Relaxed surfaces of Fe5Pd3 (C2/m)

Miller indices refer to the conventional cell with roughly a = 8.2 Å, b = 8.2 Å, c = 6.4 Å, beta = 90.2°. A slab's termination, or an adsorbate's site, needn't be the most stable one. Unless it was free, the lattice is the bulk crystal's, which may come from another functional.

A (001) slab (20 Fe and 12 Pd atoms, net moment 64.3 μB), relaxed in r2SCAN:
32
Lattice="5.7399 0 0 0.0458 5.7397 0 0 0 25.3665" pbc="T T F"
Pd 3.58 0.716 7.126
Pd 0.745 3.575 7.126
Pd 3.609 3.58 7.127
Fe 0.734 0.728 7.356
Fe 2.184 2.167 8.729
Fe 5.025 2.158 8.696
Fe 2.198 5.007 8.696
Fe 5.05 5.01 8.698
Fe 0.705 0.699 10.158
Fe 3.61 0.697 10.204
Fe 0.726 3.604 10.204
Fe 3.642 3.613 10.237
Pd 2.156 2.139 11.746
Pd 5.079 2.098 11.757
Fe 5.05 5.01 11.766
Pd 2.139 5.062 11.757
Fe 0.739 0.733 13.601
Pd 3.65 0.681 13.61
Pd 0.71 3.645 13.61
Pd 3.633 3.604 13.62
Fe 2.147 2.13 15.13
Fe 5.063 2.139 15.163
Fe 2.18 5.046 15.163
Fe 5.084 5.044 15.209
Fe 3.605 3.577 16.638
Fe 0.739 0.733 16.668
Fe 3.591 0.736 16.67
Fe 0.764 3.585 16.67
Fe 5.055 5.015 18.01
Pd 2.18 2.163 18.239
Pd 5.044 2.169 18.241
Pd 2.209 5.027 18.241

A (11-1) slab (30 Fe and 18 Pd atoms, net moment 96.2 μB), relaxed in r2SCAN with the first 16 atoms held:
48
Lattice="5.7399 0 0 0.0492 8.6463 0 0 0 25.1882" pbc="T T F"
Pd 3.633 0.666 11.446
Fe 5.064 2.82 11.431
Pd 0.707 0.697 11.473
Fe 2.189 2.784 11.47
Fe 3.643 4.841 11.543
Pd 5.124 6.928 11.54
Fe 0.767 4.805 11.582
Pd 2.198 6.959 11.567
Pd 3.697 2.538 13.546
Fe 0.785 2.584 13.579
Fe 2.209 4.673 13.613
Fe 5.092 4.683 13.607
Fe 5.043 0.207 13.725
Fe 0.785 6.755 13.696
Fe 3.668 6.765 13.69
Pd 2.132 0.253 13.758
Pd 5.044 2.951 7.249
Pd 0.718 5.316 7.21
Pd 3.665 5.321 7.229
Fe 5.126 7.445 7.208
Fe 0.746 0.824 7.325
Fe 3.59 0.821 7.317
Pd 2.188 2.953 7.27
Fe 2.164 7.423 7.255
Fe 2.163 0.786 9.325
Fe 5.047 0.791 9.307
Pd 3.693 7.308 9.253
Fe 0.777 7.356 9.274
Fe 0.741 2.881 9.363
Fe 3.628 2.889 9.375
Fe 5.062 4.987 9.41
Pd 2.136 5.03 9.492
Pd 0.763 4.523 15.736
Pd 3.661 4.498 15.713
Fe 5.094 6.648 15.745
Fe 3.638 0.033 15.847
Fe 2.241 6.62 15.762
Pd 2.188 2.129 15.902
Pd 5.115 2.126 15.855
Fe 0.796 8.64 15.873
Fe 0.819 6.373 17.748
Fe 5.058 4.084 17.895
Pd 3.733 6.391 17.876
Fe 2.212 8.523 17.863
Fe 5.14 8.539 17.898
Fe 0.745 1.963 18.022
Fe 3.672 1.957 17.988
Pd 2.173 4.086 17.995

A (100) slab (30 Fe and 18 Pd atoms, net moment 96 μB), relaxed in r2SCAN:
48
Lattice="6.4633 0 0 0 8.085 0 0 0 24.4972" pbc="T T F"
Pd 2.276 1.889 7.116
Pd 2.276 6.196 7.116
Fe 0.586 0 7.207
Fe 5.73 2.074 7.165
Fe 0.934 4.043 7.237
Pd 4.057 4.043 7.196
Fe 5.73 6.011 7.165
Fe 4.285 0 7.389
Fe 5.76 4.043 9.129
Pd 2.277 0 9.186
Fe 0.754 2.039 9.151
Pd 4.145 2.054 9.192
Fe 2.341 4.043 9.188
Fe 0.754 6.046 9.151
Pd 4.145 6.031 9.192
Fe 5.761 0 9.268
Fe 5.72 2.026 11.218
Pd 2.298 2.091 11.217
Fe 0.677 4.043 11.19
Fe 4.175 4.043 11.22
Pd 2.298 5.994 11.217
Fe 5.72 6.059 11.218
Fe 0.781 0 11.298
Pd 4.143 0 11.282
Pd 2.317 4.043 13.215
Fe 5.679 4.043 13.2
Fe 2.285 0 13.277
Fe 5.784 0 13.307
Fe 0.741 2.016 13.279
Pd 4.162 1.952 13.28
Fe 0.741 6.069 13.279
Pd 4.162 6.133 13.28
Fe 0.7 4.043 15.229
Fe 4.12 0 15.309
Pd 2.316 1.989 15.305
Fe 5.707 2.004 15.346
Pd 4.183 4.043 15.312
Pd 2.316 6.096 15.305
Fe 5.707 6.081 15.346
Fe 0.7 0 15.368
Fe 2.175 4.043 17.109
Pd 2.403 0 17.301
Fe 5.526 0 17.261
Fe 0.73 1.968 17.332
Fe 5.874 4.043 17.29
Fe 0.73 6.117 17.332
Pd 4.184 2.154 17.381
Pd 4.184 5.931 17.381
